Relaxed structures from a DFT study of W on Se's site beside a vacancy of Se in the same plane in free-standing monolayer 2H-WSe2

They can include metastable forms and reference structures, such as a clean host or a free molecule. Learned potentials proposed many of the starting structures, and made any amorphous part.

A slab (Se70W37, charge +2), relaxed in r2SCAN+rVV10:
107
Lattice="19.7951 0 0 -9.8975 17.143 0 0 0 19" pbc="T T F"
Se 0.083 1.836 7.586
Se -1.657 4.773 7.619
Se 16.421 1.879 7.802
Se 3.323 1.918 7.92
Se 1.689 4.702 7.863
Se -3.305 7.653 7.917
Se -0.003 7.686 7.865
Se -8.239 16.146 7.879
Se 8.264 16.151 7.883
Se 6.603 1.929 8.04
Se 13.18 1.911 8.026
Se 14.854 4.758 7.985
Se 3.302 7.574 8.033
Se 13.182 7.604 8.02
Se -4.956 10.484 7.989
Se -1.64 10.533 7.957
Se 1.672 10.483 8.006
Se 11.536 10.452 8.027
Se -6.593 13.317 7.98
Se 3.314 13.332 8.035
Se 6.596 13.308 8.021
Se 9.89 13.294 7.986
Se -3.286 13.353 7.992
Se 0.023 13.359 8.016
Se -4.919 16.191 7.971
Se -1.63 16.214 8.029
Se 1.663 16.205 8.038
Se 4.962 16.184 8.006
Se 9.899 1.926 8.069
Se 4.924 4.782 8.061
Se 8.235 4.77 8.09
Se 11.547 4.768 8.069
Se 6.587 7.599 8.083
Se 9.882 7.602 8.075
Se 4.951 10.448 8.058
Se 8.235 10.445 8.055
W -1.518 2.822 9.23
W 0.011 0.099 9.433
W -0.074 5.648 9.394
W 1.488 2.757 9.451
W -3.131 5.672 9.546
W 3.266 0.008 9.573
W 16.592 0.074 9.564
W 14.919 2.853 9.617
W 1.623 8.539 9.637
W -4.938 8.561 9.639
W -1.66 8.585 9.568
W -3.294 11.437 9.646
W -4.956 14.293 9.647
W 8.27 14.306 9.638
W 11.538 14.291 9.62
W 6.588 0.008 9.679
W 9.912 0.009 9.714
W 13.233 0.015 9.687
W 4.898 2.856 9.679
W 8.236 2.859 9.738
W 11.574 2.865 9.728
W 3.182 5.655 9.677
W 13.248 5.711 9.695
W 4.921 8.543 9.731
W 8.238 8.56 9.744
W 11.555 8.561 9.711
W -6.598 11.429 9.667
W 0.007 11.432 9.657
W 3.299 11.422 9.703
W 6.6 11.424 9.715
W 9.896 11.422 9.692
W -1.644 14.296 9.677
W 1.669 14.296 9.697
W 4.975 14.294 9.689
W 6.565 5.705 9.754
W 9.901 5.71 9.75
W -1.479 4.4 11.109
Se 3.12 1.896 11.221
Se 16.782 2.055 11.21
Se -0.078 7.497 11.195
Se -3.236 7.574 11.242
Se -8.321 16.286 11.199
Se 8.355 16.323 11.209
Se 13.29 1.919 11.342
Se 1.243 4.496 11.29
Se 15.016 4.743 11.296
Se 3.208 7.562 11.346
Se 1.624 10.437 11.33
Se -4.93 10.468 11.315
Se -1.648 10.453 11.291
Se -3.311 13.338 11.322
Se 0.003 13.329 11.342
Se -6.613 13.36 11.311
Se 6.637 13.372 11.347
Se 9.909 13.366 11.318
Se -5.009 16.21 11.296
Se 5.064 16.257 11.298
Se 6.54 1.897 11.365
Se 9.912 1.905 11.391
Se 4.838 4.733 11.367
Se 8.233 4.754 11.414
Se 11.604 4.768 11.39
Se 6.568 7.611 11.414
Se 9.911 7.623 11.404
Se 13.246 7.619 11.353
Se 4.935 10.47 11.381
Se 8.253 10.488 11.386
Se 11.562 10.487 11.357
Se 3.32 13.343 11.362
Se -1.662 16.192 11.354
Se 1.688 16.201 11.366

A slab (Se70W37), relaxed in r2SCAN+rVV10:
107
Lattice="19.7951 0 0 -9.8975 17.143 0 0 0 19" pbc="T T F"
Se 0.051 1.838 7.624
Se -1.674 4.832 7.6
Se 16.388 1.843 7.746
Se 0 7.734 7.848
Se 3.311 1.9 7.934
Se 1.641 4.657 7.934
Se 14.838 4.785 7.931
Se -8.222 16.128 7.893
Se 8.275 16.16 7.902
Se 6.581 1.923 8.044
Se 9.88 1.921 8.047
Se 13.166 1.907 7.981
Se 11.531 4.772 8.041
Se -3.303 7.619 7.962
Se 3.297 7.579 8.016
Se 13.184 7.621 8.019
Se -4.952 10.469 8.008
Se -1.651 10.53 7.966
Se 1.67 10.503 8.007
Se 11.539 10.456 8.042
Se -6.592 13.304 8
Se -3.29 13.342 8.006
Se 3.315 13.339 8.03
Se 6.6 13.313 8.02
Se 9.892 13.298 8.004
Se 0.015 13.358 8.015
Se -4.917 16.175 7.979
Se -1.639 16.207 8.026
Se 1.654 16.199 8.021
Se 4.967 16.18 7.988
Se 4.905 4.769 8.061
Se 8.22 4.767 8.076
Se 6.581 7.6 8.079
Se 9.879 7.609 8.07
Se 4.951 10.457 8.056
Se 8.237 10.452 8.061
W -1.59 2.902 9.179
W -0.113 5.727 9.407
W 0.082 0.094 9.452
W 16.583 0.067 9.547
W 1.504 2.612 9.519
W -3.155 5.603 9.544
W 14.893 2.882 9.557
W -1.634 8.592 9.583
W 1.63 8.554 9.626
W 8.264 14.305 9.643
W 11.544 14.286 9.638
W -6.613 17.133 9.59
W 6.587 0 9.682
W 9.906 0.008 9.697
W 13.228 0.017 9.656
W 4.879 2.844 9.686
W 8.227 2.857 9.724
W 11.561 2.861 9.69
W 3.185 5.676 9.666
W 6.556 5.699 9.742
W 9.89 5.708 9.731
W 13.233 5.712 9.664
W 4.913 8.547 9.721
W -4.935 8.551 9.657
W 8.233 8.56 9.74
W 11.551 8.559 9.713
W -6.592 11.419 9.686
W -3.295 11.429 9.662
W -0.002 11.439 9.66
W 3.302 11.435 9.698
W 6.598 11.43 9.716
W 9.896 11.423 9.704
W -4.952 14.283 9.661
W -1.644 14.294 9.68
W 1.665 14.298 9.689
W 4.975 14.301 9.681
Se 16.749 2.098 11.14
W -1.26 4.287 11.104
Se -3.215 7.517 11.238
Se -0.057 7.535 11.205
Se -8.298 16.276 11.241
Se 8.364 16.343 11.202
Se 3.143 1.848 11.287
Se 13.289 1.931 11.293
Se 1.306 4.498 11.265
Se 14.982 4.734 11.259
Se 3.208 7.573 11.342
Se 13.241 7.598 11.348
Se 1.628 10.449 11.322
Se -4.925 10.451 11.334
Se -1.646 10.453 11.305
Se -3.304 13.333 11.331
Se 0.006 13.334 11.342
Se -6.61 13.35 11.327
Se 6.629 13.379 11.35
Se 9.9 13.37 11.328
Se -4.993 16.196 11.308
Se 1.69 16.211 11.345
Se 5.058 16.273 11.278
Se 6.539 1.896 11.359
Se 9.912 1.908 11.367
Se 4.828 4.737 11.36
Se 8.226 4.751 11.398
Se 11.596 4.759 11.358
Se 6.56 7.607 11.4
Se 9.904 7.613 11.394
Se 4.932 10.472 11.374
Se 8.247 10.485 11.386
Se 11.559 10.478 11.366
Se 3.32 13.355 11.354
Se -1.655 16.195 11.351

A slab (Se70W37, net moment 2 μB), relaxed in r2SCAN+rVV10:
107
Lattice="19.7951 0 0 -9.8975 17.143 0 0 0 19" pbc="T T F"
Se -1.669 4.848 7.604
Se 0.015 1.877 7.656
Se 16.443 1.854 7.806
Se 3.361 1.861 7.871
Se 1.614 4.827 7.867
Se 14.837 4.779 7.904
Se 0.013 7.636 7.913
Se -3.332 7.66 7.879
Se -8.252 16.183 7.944
Se 6.618 1.913 8.015
Se 9.912 1.915 8.042
Se 13.212 1.918 8.01
Se 4.92 4.778 8.021
Se 11.538 4.765 8.027
Se 3.302 7.592 8.043
Se 13.17 7.622 7.995
Se -4.963 10.494 7.988
Se -1.641 10.513 7.966
Se 1.666 10.467 8.028
Se 11.531 10.473 8.03
Se -6.603 13.334 8
Se -3.285 13.343 8
Se 0.023 13.344 8.025
Se 6.598 13.32 8.042
Se 9.89 13.317 8.014
Se -4.913 16.173 7.971
Se -1.622 16.198 8.021
Se 1.668 16.196 8.036
Se 4.954 16.176 8.011
Se 8.265 16.179 7.957
Se 8.235 4.768 8.059
Se 6.581 7.611 8.072
Se 9.876 7.614 8.055
Se 4.947 10.458 8.07
Se 8.233 10.463 8.063
Se 3.312 13.324 8.052
W -1.577 2.965 9.248
W 1.567 2.834 9.399
W -3.185 5.707 9.441
W -0.186 5.651 9.462
W 16.554 0.037 9.6
W 0.001 0.144 9.563
W 4.909 2.85 9.635
W 14.962 2.889 9.576
W 13.233 5.715 9.645
W -4.942 8.563 9.624
W -1.664 8.558 9.569
W -3.297 11.426 9.649
W -8.259 14.303 9.65
W -6.599 17.135 9.588
W 6.6 -0.001 9.666
W 9.916 0.007 9.699
W 13.233 0.018 9.68
W 8.248 2.855 9.706
W 11.58 2.868 9.694
W 3.208 5.654 9.661
W 6.564 5.699 9.722
W 9.903 5.71 9.716
W 1.621 8.53 9.664
W 4.924 8.547 9.733
W 8.237 8.562 9.733
W 11.548 8.568 9.694
W -6.599 11.434 9.673
W -0.001 11.42 9.671
W 3.293 11.416 9.719
W 6.595 11.428 9.728
W 9.895 11.431 9.704
W -4.947 14.289 9.657
W -1.641 14.288 9.68
W 1.664 14.292 9.704
W 4.967 14.296 9.704
W 8.265 14.305 9.67
Se 3.149 1.906 11.197
Se 16.798 2.038 11.191
W -0.2 2.392 11.193
Se 15.039 4.784 11.212
Se -3.245 7.523 11.214
Se -0.103 7.489 11.224
Se 6.55 1.902 11.33
Se 13.322 1.956 11.302
Se 1.272 4.598 11.253
Se 4.859 4.716 11.339
Se 13.239 7.606 11.32
Se -1.66 10.426 11.293
Se 1.616 10.43 11.348
Se -4.933 10.453 11.313
Se -3.303 13.325 11.326
Se -0.001 13.322 11.348
Se -6.606 13.358 11.324
Se 9.909 13.367 11.343
Se -4.977 16.205 11.303
Se -1.652 16.194 11.345
Se -8.291 16.286 11.256
Se 5.024 16.251 11.32
Se 8.318 16.299 11.276
Se 9.923 1.913 11.362
Se 8.237 4.751 11.377
Se 11.608 4.769 11.351
Se 3.224 7.545 11.35
Se 6.574 7.596 11.396
Se 9.912 7.614 11.38
Se 4.934 10.465 11.391
Se 8.253 10.481 11.387
Se 11.562 10.48 11.355
Se 3.31 13.341 11.372
Se 6.626 13.368 11.366
Se 1.685 16.212 11.359

A slab (Se70W37, charge +1, net moment 1 μB), relaxed in r2SCAN+rVV10:
107
Lattice="19.7951 0 0 -9.8975 17.143 0 0 0 19" pbc="T T F"
Se 0.066 1.838 7.609
Se -1.663 4.796 7.607
Se 16.412 1.862 7.767
Se -0.003 7.711 7.845
Se 3.311 1.911 7.922
Se 1.672 4.686 7.875
Se 14.851 4.773 7.949
Se -3.303 7.63 7.936
Se -8.23 16.138 7.877
Se 8.264 16.157 7.881
Se 6.591 1.927 8.031
Se 9.891 1.925 8.047
Se 13.178 1.912 7.993
Se 4.918 4.776 8.047
Se 11.543 4.771 8.045
Se 3.302 7.579 8.01
Se 13.186 7.613 8.012
Se 8.239 10.45 8.045
Se -4.952 10.475 7.991
Se -1.647 10.531 7.952
Se 1.67 10.494 7.993
Se 4.952 10.455 8.042
Se 11.54 10.454 8.025
Se -6.592 13.311 7.982
Se -3.29 13.349 7.991
Se 3.314 13.337 8.02
Se 6.599 13.312 8.008
Se 9.893 13.298 7.984
Se 0.017 13.36 8.004
Se -4.922 16.186 7.968
Se -1.637 16.212 8.018
Se 1.657 16.204 8.018
Se 4.964 16.184 7.985
Se 8.231 4.769 8.071
Se 6.587 7.601 8.067
Se 9.884 7.606 8.061
W -1.555 2.866 9.211
W 0.04 0.087 9.435
W -0.081 5.687 9.386
W 16.583 0.069 9.548
W 1.49 2.717 9.474
W -3.137 5.63 9.54
W 3.269 0.001 9.575
W 14.912 2.869 9.577
W 1.628 8.547 9.617
W -4.933 8.555 9.642
W -1.647 8.589 9.567
W -3.295 11.433 9.646
W 0.003 11.436 9.647
W -4.955 14.29 9.646
W 8.267 14.306 9.63
W 11.542 14.29 9.62
W 6.586 0.006 9.671
W 9.909 0.01 9.695
W 13.231 0.016 9.66
W 4.889 2.853 9.672
W 8.232 2.859 9.72
W 11.569 2.864 9.698
W 3.185 5.667 9.657
W 6.563 5.704 9.734
W 9.899 5.71 9.73
W 13.243 5.711 9.67
W 4.919 8.546 9.711
W 8.237 8.561 9.729
W 11.555 8.56 9.703
W -6.593 11.423 9.668
W 3.301 11.429 9.686
W 6.6 11.428 9.702
W 9.898 11.423 9.687
W -1.645 14.296 9.669
W 1.666 14.298 9.681
W 4.975 14.299 9.672
W -1.345 4.356 11.118
Se 3.127 1.883 11.238
Se 16.765 2.072 11.17
Se -3.22 7.542 11.233
Se -0.065 7.517 11.186
Se -8.314 16.279 11.213
Se 8.353 16.329 11.198
Se 13.292 1.926 11.305
Se 1.286 4.518 11.271
Se 15.003 4.737 11.268
Se 3.211 7.571 11.329
Se 13.246 7.607 11.342
Se 1.627 10.443 11.312
Se -4.926 10.459 11.317
Se -1.646 10.454 11.288
Se -3.307 13.337 11.318
Se 0.005 13.332 11.33
Se 3.32 13.35 11.344
Se -6.612 13.355 11.31
Se 6.633 13.375 11.335
Se 9.904 13.368 11.313
Se -5.003 16.207 11.294
Se -1.659 16.195 11.342
Se 1.689 16.207 11.344
Se 5.057 16.263 11.279
Se 6.539 1.899 11.351
Se 9.912 1.908 11.368
Se 4.836 4.739 11.351
Se 8.231 4.754 11.393
Se 11.602 4.763 11.364
Se 6.566 7.611 11.393
Se 9.908 7.618 11.388
Se 4.935 10.472 11.363
Se 8.251 10.487 11.373
Se 11.561 10.482 11.352

A slab (Se70W37, charge +1, net moment 3 μB), relaxed in r2SCAN+rVV10:
107
Lattice="19.7951 0 0 -9.8975 17.143 0 0 0 19" pbc="T T F"
Se 0.065 1.845 7.62
Se -1.663 4.793 7.634
Se 16.413 1.865 7.773
Se 3.316 1.908 7.903
Se 1.671 4.705 7.873
Se 14.848 4.783 7.931
Se -3.313 7.608 7.923
Se 0.004 7.688 7.854
Se -8.233 16.142 7.876
Se 8.262 16.168 7.893
Se 6.592 1.921 8.015
Se 9.892 1.918 8.03
Se 13.183 1.912 7.99
Se 4.923 4.775 8.028
Se 11.533 4.765 8.017
Se 3.305 7.583 8.004
Se 9.879 7.611 8.042
Se 13.18 7.617 7.997
Se -4.953 10.471 7.98
Se -1.648 10.507 7.958
Se 1.668 10.487 7.996
Se 4.951 10.461 8.038
Se 8.237 10.457 8.036
Se 11.534 10.461 8.011
Se -6.591 13.309 7.973
Se -3.288 13.338 7.982
Se 3.315 13.337 8.022
Se 6.597 13.32 8.007
Se 9.889 13.308 7.981
Se 0.018 13.351 7.999
Se -4.92 16.181 7.956
Se -1.633 16.203 8.007
Se 1.659 16.199 8.012
Se 4.966 16.191 7.99
Se 8.23 4.767 8.052
Se 6.584 7.605 8.053
W -1.557 2.866 9.221
W -0.087 5.667 9.406
W 0.043 0.09 9.45
W 1.519 2.73 9.466
W -3.165 5.637 9.532
W 16.582 0.076 9.56
W 14.917 2.882 9.573
W 13.221 5.708 9.649
W 1.63 8.536 9.619
W -4.933 8.553 9.632
W -1.65 8.553 9.569
W -3.299 11.424 9.64
W 0.001 11.432 9.647
W -8.248 14.289 9.615
W -4.952 14.286 9.635
W 8.261 14.309 9.633
W -6.623 17.138 9.565
W 6.59 0 9.658
W 9.909 0.008 9.684
W 13.224 0.016 9.659
W 4.892 2.853 9.655
W 8.233 2.855 9.701
W 11.563 2.867 9.682
W 3.205 5.671 9.651
W 6.566 5.703 9.716
W 9.898 5.71 9.708
W 4.921 8.55 9.704
W 8.235 8.562 9.715
W 11.549 8.565 9.685
W 3.3 11.426 9.687
W 6.601 11.432 9.698
W 9.896 11.429 9.679
W 13.198 11.419 9.657
W -1.645 14.287 9.661
W 1.664 14.295 9.679
W 4.975 14.304 9.675
Se 3.142 1.877 11.228
Se 16.753 2.09 11.176
W -1.263 4.267 11.2
Se 14.983 4.762 11.248
Se -3.235 7.521 11.235
Se -0.065 7.501 11.196
Se -8.304 16.273 11.212
Se 8.352 16.331 11.207
Se 6.542 1.897 11.334
Se 13.289 1.938 11.294
Se 1.329 4.523 11.257
Se 4.851 4.736 11.339
Se 11.591 4.764 11.349
Se 3.223 7.568 11.327
Se 13.234 7.605 11.322
Se -1.651 10.434 11.28
Se 1.624 10.437 11.312
Se -4.931 10.453 11.31
Se 11.557 10.481 11.341
Se -6.607 13.35 11.301
Se -3.308 13.329 11.31
Se 0.001 13.328 11.329
Se 3.318 13.348 11.343
Se 6.63 13.376 11.338
Se 9.907 13.37 11.308
Se -4.996 16.203 11.283
Se -1.658 16.191 11.331
Se 1.682 16.207 11.341
Se 5.048 16.268 11.283
Se 9.91 1.909 11.353
Se 8.233 4.752 11.373
Se 6.569 7.608 11.38
Se 9.906 7.618 11.37
Se 4.937 10.473 11.36
Se 8.252 10.486 11.364

A slab (Se70W37, charge +2), relaxed in HSE06:
107
Lattice="19.7233 0 0 -9.8616 17.0809 0 0 0 19" pbc="T T F"
Se 0.082 1.828 7.595
Se -1.654 4.757 7.62
Se 16.362 1.871 7.803
Se 3.311 1.912 7.919
Se 1.684 4.683 7.859
Se -3.295 7.628 7.908
Se -0.003 7.656 7.862
Se -1.635 10.496 7.95
Se -8.211 16.087 7.876
Se 8.233 16.091 7.88
Se 6.579 1.923 8.036
Se 13.132 1.903 8.024
Se 14.799 4.738 7.98
Se 3.289 7.543 8.033
Se 13.133 7.574 8.017
Se -4.939 10.446 7.983
Se 1.665 10.442 8.002
Se 11.493 10.412 8.023
Se 9.853 13.244 7.982
Se -6.57 13.268 7.974
Se -3.275 13.306 7.986
Se 0.022 13.311 8.01
Se 3.301 13.281 8.031
Se 6.571 13.257 8.016
Se -4.901 16.133 7.966
Se 1.656 16.146 8.034
Se 4.943 16.124 8.002
Se -1.624 16.156 8.024
Se 9.864 1.92 8.066
Se 4.904 4.764 8.061
Se 8.205 4.752 8.088
Se 11.508 4.751 8.069
Se 6.562 7.57 8.08
Se 9.846 7.572 8.072
Se 4.931 10.407 8.055
Se 8.204 10.404 8.051
W -1.516 2.815 9.232
W 0.007 0.09 9.429
W 1.485 2.753 9.447
W -0.074 5.623 9.39
W -3.124 5.658 9.535
W 3.254 0.008 9.566
W 16.53 0.07 9.56
W 14.866 2.842 9.613
W -4.921 8.53 9.631
W 1.615 8.506 9.631
W -1.656 8.555 9.559
W -3.283 11.396 9.636
W 0.005 11.39 9.648
W -4.939 14.241 9.637
W 11.495 14.238 9.612
W 8.239 14.253 9.631
W 6.564 0.008 9.671
W 9.876 0.009 9.706
W 13.184 0.014 9.681
W 4.881 2.845 9.673
W 8.206 2.848 9.732
W 11.533 2.853 9.722
W 3.166 5.632 9.675
W 6.541 5.684 9.748
W 9.867 5.688 9.745
W 13.204 5.69 9.691
W 4.902 8.509 9.726
W 8.207 8.527 9.738
W 11.513 8.528 9.705
W -6.575 11.387 9.658
W 3.286 11.379 9.695
W 6.576 11.38 9.708
W 9.859 11.379 9.685
W -1.639 14.244 9.668
W 1.662 14.243 9.689
W 4.957 14.241 9.681
W -1.487 4.391 11.112
Se 3.111 1.887 11.212
Se 16.714 2.04 11.203
Se -0.083 7.469 11.185
Se -3.225 7.553 11.231
Se -8.29 16.223 11.19
Se 8.323 16.258 11.203
Se 13.24 1.91 11.333
Se 1.24 4.483 11.283
Se 14.968 4.723 11.29
Se 3.195 7.536 11.339
Se 13.199 7.593 11.343
Se -4.913 10.431 11.302
Se -1.644 10.416 11.278
Se 1.615 10.399 11.319
Se 11.52 10.449 11.346
Se -6.59 13.31 11.299
Se -3.3 13.289 11.309
Se 0.001 13.28 11.33
Se 3.307 13.294 11.35
Se 6.612 13.321 11.336
Se 9.872 13.316 11.308
Se -4.991 16.15 11.284
Se -1.657 16.132 11.343
Se 5.043 16.194 11.289
Se 6.517 1.888 11.354
Se 9.875 1.897 11.381
Se 4.822 4.714 11.36
Se 8.203 4.736 11.404
Se 11.564 4.75 11.381
Se 6.544 7.583 11.405
Se 9.875 7.595 11.394
Se 4.916 10.431 11.37
Se 8.223 10.449 11.376
Se 1.68 16.141 11.355

A slab (Se70W37, charge +1, net moment 1 μB), relaxed in HSE06:
107
Lattice="19.7233 0 0 -9.8616 17.0809 0 0 0 19" pbc="T T F"
Se 0.063 1.834 7.624
Se -1.662 4.78 7.617
Se 16.35 1.856 7.77
Se -0.005 7.682 7.847
Se 3.295 1.906 7.922
Se 1.669 4.669 7.871
Se 14.796 4.757 7.948
Se -3.293 7.597 7.938
Se -8.204 16.08 7.875
Se 8.231 16.098 7.882
Se 6.564 1.92 8.027
Se 9.853 1.917 8.043
Se 13.128 1.904 7.99
Se 4.898 4.76 8.045
Se 11.501 4.754 8.042
Se 3.289 7.552 8.009
Se 13.137 7.584 8.011
Se -4.936 10.433 7.99
Se 4.933 10.417 8.039
Se 8.208 10.412 8.042
Se 11.497 10.415 8.022
Se -1.644 10.491 7.95
Se 1.662 10.456 7.991
Se 9.854 13.249 7.982
Se -6.57 13.261 7.979
Se -3.28 13.298 7.987
Se 0.014 13.311 8
Se 3.3 13.289 8.017
Se 6.574 13.264 8.006
Se -4.907 16.127 7.965
Se 1.649 16.144 8.014
Se 4.945 16.126 7.984
Se -1.633 16.152 8.013
Se 8.2 4.752 8.067
Se 6.562 7.573 8.062
Se 9.847 7.579 8.058
W -1.558 2.86 9.218
W 0.036 0.079 9.434
W -0.075 5.663 9.385
W 16.521 0.067 9.547
W 1.487 2.72 9.474
W -3.133 5.609 9.539
W 3.255 0.001 9.57
W 14.853 2.859 9.573
W -4.918 8.521 9.639
W 1.622 8.517 9.613
W -1.644 8.556 9.565
W -3.285 11.391 9.64
W 0 11.394 9.641
W -4.939 14.237 9.639
W 11.498 14.238 9.614
W 8.235 14.255 9.625
W 6.56 0.006 9.663
W 9.87 0.009 9.687
W 13.18 0.016 9.654
W 4.869 2.843 9.666
W 8.2 2.849 9.712
W 11.525 2.853 9.69
W 3.173 5.648 9.655
W 6.538 5.684 9.727
W 9.862 5.689 9.722
W 13.193 5.691 9.667
W 4.901 8.515 9.705
W 8.206 8.53 9.722
W 11.511 8.529 9.697
W -6.571 11.381 9.662
W 3.287 11.388 9.68
W 6.575 11.386 9.695
W 9.86 11.381 9.68
W -1.642 14.243 9.661
W 1.658 14.246 9.674
W 4.955 14.247 9.666
W -1.329 4.338 11.13
Se 3.116 1.874 11.229
Se 16.692 2.064 11.166
Se -3.211 7.515 11.229
Se -0.066 7.49 11.179
Se -8.284 16.217 11.205
Se 8.319 16.266 11.194
Se 6.515 1.891 11.34
Se 13.238 1.918 11.296
Se 1.295 4.513 11.268
Se 4.821 4.722 11.342
Se 14.943 4.718 11.263
Se 3.201 7.547 11.321
Se 13.194 7.58 11.335
Se -4.91 10.42 11.308
Se -1.642 10.416 11.279
Se 1.619 10.407 11.303
Se 11.517 10.444 11.342
Se -6.589 13.305 11.3
Se -3.298 13.288 11.308
Se 0.002 13.284 11.32
Se 3.306 13.301 11.334
Se 6.607 13.325 11.325
Se 9.867 13.318 11.304
Se -4.986 16.147 11.283
Se -1.655 16.136 11.331
Se 1.679 16.147 11.333
Se 5.034 16.202 11.27
Se 9.873 1.9 11.356
Se 8.2 4.737 11.382
Se 11.556 4.745 11.354
Se 6.542 7.584 11.383
Se 9.87 7.59 11.377
Se 4.915 10.434 11.353
Se 8.219 10.449 11.363

A slab (Se70W37), relaxed in HSE06:
107
Lattice="19.7233 0 0 -9.8616 17.0809 0 0 0 19" pbc="T T F"
Se 0.053 1.831 7.637
Se -1.671 4.822 7.609
Se 16.325 1.835 7.747
Se 3.3 1.896 7.931
Se 1.636 4.639 7.933
Se 14.784 4.77 7.933
Se -0.001 7.707 7.851
Se -8.193 16.068 7.891
Se 8.245 16.101 7.903
Se 6.557 1.918 8.041
Se 9.844 1.914 8.046
Se 13.117 1.901 7.981
Se 11.491 4.757 8.042
Se -3.292 7.591 7.965
Se 3.286 7.553 8.015
Se 13.136 7.594 8.021
Se -4.933 10.429 8.01
Se 11.498 10.419 8.042
Se -1.645 10.491 7.967
Se 1.663 10.466 8.007
Se 9.856 13.249 8.004
Se -6.568 13.255 7.999
Se -3.277 13.292 8.005
Se 0.015 13.31 8.013
Se 3.303 13.292 8.029
Se 6.576 13.266 8.02
Se -4.897 16.116 7.974
Se -1.632 16.148 8.023
Se 1.648 16.141 8.021
Se 4.95 16.123 7.989
Se 4.888 4.754 8.059
Se 8.191 4.751 8.074
Se 6.559 7.574 8.076
Se 9.844 7.583 8.069
Se 4.934 10.42 8.054
Se 8.209 10.415 8.059
W -1.592 2.897 9.18
W -0.108 5.706 9.408
W 0.083 0.088 9.451
W 16.524 0.065 9.546
W 1.508 2.607 9.517
W -3.149 5.586 9.544
W 14.835 2.873 9.554
W 1.627 8.524 9.623
W -1.629 8.562 9.583
W 11.503 14.234 9.633
W 8.234 14.253 9.64
W -6.587 17.071 9.582
W 6.564 0 9.674
W 9.87 0.009 9.692
W 13.18 0.018 9.652
W 4.861 2.835 9.681
W 8.197 2.848 9.718
W 11.518 2.852 9.686
W 3.176 5.657 9.663
W 6.533 5.68 9.736
W 9.855 5.688 9.727
W 13.185 5.694 9.663
W -4.918 8.519 9.657
W 4.897 8.516 9.716
W 8.204 8.53 9.735
W 11.51 8.529 9.71
W -6.568 11.378 9.682
W -3.283 11.388 9.659
W -0.002 11.398 9.656
W 3.29 11.394 9.693
W 6.575 11.389 9.711
W 9.861 11.382 9.7
W -4.934 14.231 9.654
W -1.638 14.243 9.675
W 1.659 14.247 9.685
W 4.957 14.25 9.677
Se 16.681 2.091 11.132
W -1.24 4.26 11.106
Se -3.203 7.491 11.235
Se -0.056 7.51 11.2
Se -8.264 16.218 11.232
Se 8.335 16.28 11.198
Se 3.135 1.837 11.28
Se 6.515 1.889 11.349
Se 13.239 1.925 11.286
Se 1.32 4.491 11.253
Se 14.926 4.716 11.255
Se 3.199 7.549 11.335
Se 13.191 7.572 11.344
Se -4.907 10.414 11.328
Se -1.64 10.417 11.299
Se 1.623 10.413 11.314
Se -6.585 13.303 11.319
Se -3.292 13.286 11.323
Se 0.006 13.287 11.333
Se 3.308 13.307 11.346
Se 6.606 13.33 11.342
Se 9.865 13.321 11.321
Se -4.974 16.138 11.297
Se -1.649 16.137 11.341
Se 1.683 16.153 11.337
Se 5.038 16.213 11.271
Se 9.874 1.901 11.358
Se 4.815 4.721 11.352
Se 8.197 4.735 11.389
Se 11.553 4.742 11.351
Se 6.538 7.581 11.391
Se 9.867 7.586 11.387
Se 4.915 10.435 11.365
Se 8.218 10.448 11.378
Se 11.517 10.441 11.359

A slab (Se70W37, net moment 2 μB), relaxed in HSE06:
107
Lattice="19.7233 0 0 -9.8616 17.0809 0 0 0 19" pbc="T T F"
Se -1.664 4.831 7.614
Se 0.013 1.869 7.664
Se 16.382 1.848 7.807
Se 3.344 1.856 7.873
Se 1.611 4.814 7.859
Se 14.78 4.761 7.903
Se -3.322 7.633 7.876
Se 0.012 7.606 7.91
Se -8.225 16.125 7.942
Se 6.59 1.908 8.013
Se 9.874 1.909 8.04
Se 13.165 1.912 8.009
Se 11.495 4.747 8.025
Se 4.901 4.761 8.021
Se 3.29 7.564 8.04
Se 13.12 7.594 7.993
Se 1.658 10.429 8.023
Se 11.488 10.435 8.026
Se -4.947 10.456 7.984
Se -1.636 10.476 7.962
Se -6.582 13.286 7.997
Se -3.276 13.296 7.996
Se 0.021 13.296 8.021
Se 3.297 13.275 8.047
Se 6.573 13.271 8.038
Se 9.853 13.268 8.009
Se -4.898 16.116 7.969
Se -1.619 16.141 8.018
Se 1.66 16.139 8.032
Se 4.933 16.118 8.007
Se 8.231 16.118 7.951
Se 8.204 4.751 8.056
Se 6.557 7.584 8.067
Se 9.839 7.587 8.052
Se 4.928 10.42 8.065
Se 8.202 10.424 8.058
W -1.573 2.95 9.251
W 1.558 2.836 9.396
W -3.182 5.689 9.437
W -0.171 5.626 9.455
W 16.491 0.033 9.593
W -0.004 0.135 9.554
W 4.89 2.841 9.632
W 14.907 2.88 9.574
W 13.184 5.694 9.641
W -4.926 8.532 9.617
W -1.659 8.527 9.562
W -3.287 11.386 9.641
W 11.491 14.252 9.644
W -6.579 17.072 9.583
W 6.573 0 9.66
W 9.878 0.007 9.693
W 13.183 0.017 9.674
W 8.216 2.845 9.7
W 11.536 2.858 9.688
W 3.196 5.635 9.658
W 6.539 5.681 9.715
W 9.866 5.69 9.71
W 1.615 8.5 9.657
W 4.907 8.517 9.726
W 8.206 8.531 9.726
W 11.505 8.537 9.687
W -6.577 11.392 9.666
W -0.002 11.379 9.663
W 3.279 11.375 9.71
W 6.57 11.386 9.72
W 9.858 11.389 9.696
W -4.931 14.238 9.65
W -1.637 14.236 9.672
W 1.656 14.241 9.696
W 4.947 14.244 9.695
W 8.235 14.253 9.663
Se 3.133 1.899 11.188
Se 16.736 2.022 11.185
W -0.201 2.39 11.208
Se 1.281 4.589 11.246
Se 14.98 4.769 11.207
Se -3.234 7.499 11.205
Se -0.103 7.462 11.211
Se -8.264 16.226 11.247
Se 6.525 1.895 11.321
Se 13.271 1.948 11.293
Se 4.843 4.7 11.331
Se 11.564 4.753 11.342
Se 3.214 7.523 11.341
Se 13.19 7.58 11.311
Se -4.917 10.416 11.302
Se -1.655 10.388 11.281
Se 1.608 10.393 11.336
Se 11.519 10.443 11.345
Se -6.585 13.31 11.313
Se -3.293 13.277 11.315
Se -0.003 13.274 11.336
Se 9.871 13.317 11.333
Se -4.962 16.146 11.294
Se -1.648 16.135 11.335
Se 1.677 16.152 11.348
Se 5.003 16.189 11.309
Se 8.285 16.238 11.266
Se 9.885 1.906 11.353
Se 8.207 4.735 11.367
Se 6.55 7.571 11.386
Se 9.875 7.588 11.37
Se 4.915 10.428 11.379
Se 8.222 10.443 11.376
Se 3.297 13.292 11.36
Se 6.6 13.319 11.354
